Relaxed structures: Pnma SrCaSn(001) on P63/mmc MoSe2(0001)

2 cells of SrCaSn(001) on 9 of MoSe2(0001), with [110] along [11-20]; the film is strained by +2.2% and −3.4% in the plane and +1.1% along its normal. The learned potential PET-MAD placed the film on the substrate, for up to three pairs of terminations. DFT then relaxed up to 6 Å on each side of the interface, with the rest of the substrate held and the rest of the film rigid, and the same atoms of each slab alone.

The interface (20 Ca, 36 Mo, 72 Se, 20 Sn and 20 Sr atoms), relaxed in r2SCAN+rVV10:
168
Lattice="9.9299 0 0 -4.9649 8.5995 0 0 0 61.44" pbc="T T F"
Se 1.66 0.955 6.729
Se 4.97 0.955 6.729
Se 8.28 0.955 6.729
Se 0.005 3.822 6.729
Se 3.315 3.822 6.729
Se 6.625 3.822 6.729
Se -1.65 6.688 6.729
Se 1.66 6.688 6.729
Se 4.97 6.688 6.729
Mo 0.003 1.91 8.384
Mo 3.313 1.91 8.384
Mo 6.623 1.91 8.384
Mo -1.652 4.777 8.384
Mo 1.658 4.777 8.384
Mo 4.968 4.777 8.384
Mo -3.307 7.643 8.384
Mo 0.003 7.643 8.384
Mo 3.313 7.643 8.384
Se 1.657 0.954 10.033
Se 4.967 0.954 10.033
Se 8.277 0.954 10.033
Se 0.002 3.82 10.033
Se 3.312 3.82 10.033
Se 6.622 3.82 10.033
Se -1.653 6.687 10.033
Se 1.657 6.687 10.033
Se 4.967 6.687 10.033
Se 0 1.911 13.318
Se 3.31 1.911 13.318
Se 6.62 1.911 13.318
Se -1.655 4.777 13.318
Se 1.655 4.777 13.318
Se 4.965 4.777 13.318
Se -3.31 7.644 13.318
Se 0 7.644 13.318
Se 3.31 7.644 13.318
Mo 1.655 0.956 14.977
Mo 4.965 0.956 14.977
Mo 8.275 0.956 14.977
Mo 0 3.822 14.977
Mo 3.31 3.822 14.977
Mo 6.62 3.822 14.977
Mo -1.655 6.689 14.977
Mo 1.655 6.689 14.977
Mo 4.965 6.689 14.977
Se 0 1.911 16.636
Se 3.31 1.911 16.636
Se 6.62 1.911 16.636
Se -1.655 4.777 16.636
Se 1.655 4.777 16.636
Se 4.965 4.777 16.636
Se -3.31 7.644 16.636
Se 0 7.644 16.636
Se 3.31 7.644 16.636
Se 1.655 0.956 19.88
Se 4.965 0.956 19.88
Se 8.275 0.956 19.88
Se 0 3.822 19.88
Se 3.31 3.822 19.88
Se 6.62 3.822 19.88
Se -1.655 6.689 19.88
Se 1.655 6.689 19.88
Se 4.965 6.689 19.88
Mo 0 1.911 21.54
Mo 3.31 1.911 21.54
Mo 6.62 1.911 21.54
Mo -1.655 4.777 21.54
Mo 1.655 4.777 21.54
Mo 4.965 4.777 21.54
Mo -3.31 7.644 21.54
Mo 0 7.644 21.54
Mo 3.31 7.644 21.54
Se 1.655 0.956 23.199
Se 4.965 0.956 23.199
Se 8.275 0.956 23.199
Se 0 3.822 23.199
Se 3.31 3.822 23.199
Se 6.62 3.822 23.199
Se -1.655 6.689 23.199
Se 1.655 6.689 23.199
Se 4.965 6.689 23.199
Se -0.028 1.897 26.427
Se 3.287 1.912 26.416
Se 6.617 1.905 26.41
Se -1.651 4.764 26.441
Se 1.643 4.792 26.423
Se 4.96 4.791 26.43
Se -3.334 7.628 26.429
Se -0.005 7.633 26.412
Se 3.301 7.642 26.457
Mo 4.96 0.95 28.044
Mo 1.623 0.937 28.068
Mo 8.247 0.958 28.11
Mo 0.028 3.795 28.097
Mo 3.299 3.842 28.063
Mo 6.593 3.798 28.076
Mo -1.661 6.706 28.075
Mo 1.635 6.693 28.108
Mo 4.954 6.687 28.113
Se 3.262 1.93 29.701
Se -1.626 4.754 29.694
Se -0.015 1.889 29.777
Se 6.612 1.918 29.767
Se 1.656 4.784 29.773
Se 4.935 4.765 29.782
Se -0.019 7.624 29.757
Se 3.291 7.646 29.794
Se -3.321 7.654 29.789
Sr 4.729 1.007 32.186
Sr -2.913 5.395 32.286
Ca 0.503 0.593 32.652
Ca 2.959 4.849 32.658
Sn 7.711 2.174 32.897
Sn 0.225 6.422 32.876
Ca -0.168 3.825 34.413
Ca 2.293 8.123 34.374
Sn 2.591 2.225 34.642
Sn 5.022 6.552 34.703
Sr 5.894 3.168 35.46
Sr -1.544 7.494 35.451
Sr -0.289 1.004 36.699
Sr 2.21 5.324 36.711
Sn 6.263 0.102 37.384
Sn -1.184 4.402 37.384
Ca 3.42 1.746 37.825
Ca 5.902 6.046 37.825
Ca 6.847 2.628 39.172
Ca -0.6 6.927 39.172
Sn 4.004 4.27 39.614
Sn -3.444 8.57 39.614
Sr 0.617 3.356 40.243
Sr 3.1 7.655 40.243
Sr 4.342 1.203 41.607
Sr -3.105 5.503 41.607
Sn 7.728 2.117 42.237
Sn 0.281 6.417 42.237
Ca 0.644 0.478 42.678
Ca 3.126 4.778 42.678
Ca -0.305 3.895 44.029
Ca 2.178 8.194 44.029
Sn 2.542 2.251 44.467
Sn 5.024 6.551 44.467
Sr 5.927 3.166 45.099
Sr -1.52 7.465 45.099
Sr -0.277 1.016 46.466
Sr 2.205 5.315 46.466
Sn 6.263 0.102 47.094
Sn -1.184 4.402 47.094
Ca 3.42 1.746 47.535
Ca 5.902 6.046 47.535
Ca 6.847 2.628 48.882
Ca -0.6 6.927 48.882
Sn 4.004 4.27 49.324
Sn -3.444 8.57 49.324
Sr 0.638 3.347 49.984
Sr 3.12 7.647 49.984
Sr 4.36 1.198 51.306
Sr -3.087 5.498 51.306
Sn 7.696 2.139 52.06
Sn 0.249 6.439 52.06
Ca 0.591 0.507 52.367
Ca 3.073 4.807 52.367
Ca -0.127 3.786 53.855
Ca 2.355 8.086 53.855
Sn 2.614 2.202 53.983
Sn 5.096 6.502 53.983
Sr 5.572 3.367 54.686
Sr -1.875 7.666 54.686

The strained slab of Pnma SrCaSn(001) alone (20 Ca, 20 Sn and 20 Sr atoms), relaxed in r2SCAN+rVV10:
60
Lattice="9.9299 0 0 -4.9649 8.5995 0 0 0 35.84" pbc="T T F"
Sr 4.719 0.979 6.631
Sr -2.73 5.278 6.631
Sn 7.666 2.143 7.299
Sn 0.217 6.443 7.298
Ca 0.471 0.564 7.488
Ca 2.953 4.864 7.487
Ca -0.251 3.847 8.926
Ca 2.231 8.146 8.926
Sn 2.574 2.216 9.222
Sn 5.057 6.515 9.22
Sr 5.917 3.152 9.977
Sr -1.53 7.453 9.976
Sr -0.31 1.013 11.325
Sr 2.173 5.312 11.325
Sn 6.259 0.087 11.955
Sn -1.189 4.386 11.955
Ca 3.415 1.73 12.396
Ca 5.898 6.03 12.396
Ca 6.843 2.612 13.743
Ca -0.605 6.912 13.743
Sn 3.999 4.255 14.185
Sn -3.448 8.554 14.185
Sr 0.613 3.34 14.814
Sr 3.095 7.64 14.814
Sr 4.338 1.188 16.178
Sr -3.11 5.487 16.178
Sn 7.724 2.102 16.808
Sn 0.276 6.402 16.808
Ca 0.639 0.462 17.249
Ca 3.122 4.762 17.249
Ca -0.309 3.879 18.6
Ca 2.173 8.179 18.6
Sn 2.537 2.235 19.038
Sn 5.019 6.535 19.038
Sr 5.923 3.15 19.67
Sr -1.524 7.45 19.67
Sr -0.282 1 21.037
Sr 2.201 5.3 21.037
Sn 6.259 0.087 21.665
Sn -1.189 4.386 21.665
Ca 3.415 1.73 22.106
Ca 5.898 6.03 22.106
Ca 6.843 2.612 23.453
Ca -0.605 6.912 23.453
Sn 3.999 4.255 23.895
Sn -3.448 8.554 23.895
Sr 0.633 3.331 24.555
Sr 3.116 7.631 24.555
Sr 4.356 1.182 25.877
Sr -3.092 5.482 25.877
Sn 7.692 2.124 26.631
Sn 0.244 6.423 26.631
Ca 0.586 0.491 26.938
Ca 3.069 4.791 26.938
Ca -0.132 3.771 28.426
Ca 2.351 8.071 28.426
Sn 2.609 2.186 28.555
Sn 5.092 6.486 28.555
Sr 5.568 3.351 29.257
Sr -1.88 7.651 29.257
